Relaxed crystal structures

Zn5O2(AsO4)2 (P-1), relaxed in r2SCAN+U:
{"group": "P-1", "cell": {"a": 5.279, "b": 6.334, "c": 6.243, "alpha": 100.29, "beta": 97.86, "gamma": 96.2}, "sites": [["Zn", "1a", 0, 0, 0], ["Zn", "2i", 0.1508, 0.6611, 0.2483], ["Zn", "2i", 0.2549, 0.1182, 0.5456], ["As", "2i", 0.4135, 0.6616, 0.7723], ["O", "2i", 0.0222, 0.9451, 0.2834], ["O", "2i", 0.2071, 0.4315, 0.6677], ["O", "2i", 0.2764, 0.3821, 0.1692], ["O", "2i", 0.3142, 0.7952, 0.9957], ["O", "2i", 0.4054, 0.8061, 0.5599]]}
